Relaxed crystal structures

ZrPdGe (Pnma), relaxed in r2SCAN:
{"group": "Pnma", "cell": {"a": 6.712, "b": 3.962, "c": 7.736}, "sites": [["Zr", "4c", 0.0297, 0.25, 0.1848], ["Pd", "4c", 0.1411, 0.25, 0.5614], ["Ge", "4c", 0.2523, 0.25, 0.8773]]}

Pd2ZrIn (Fm-3m), no spin, relaxed in r2SCAN:
{"group": "Fm-3m", "cell": {"a": 6.583}, "sites": [["Pd", "8c", 0.25, 0.25, 0.25], ["Zr", "4a", 0, 0, 0], ["In", "4b", 0.5, 0.5, 0.5]]}

Sc3Pd4 (R-3), relaxed in r2SCAN:
{"group": "R-3", "cell": {"a": 12.355, "c": 5.535}, "sites": [["Sc", "18f", 0.0409, 0.2154, 0.2275], ["Pd", "3a", 0, 0, 0], ["Pd", "3b", 0, 0, 0.5], ["Pd", "18f", 0.0484, 0.2602, 0.7134]]}

Zr2Pd (I4/mcm), relaxed in r2SCAN:
{"group": "I4/mcm", "cell": {"a": 6.684, "c": 5.415}, "sites": [["Zr", "8h", 0.1579, 0.6579, 0], ["Pd", "4a", 0, 0, 0.25]]}
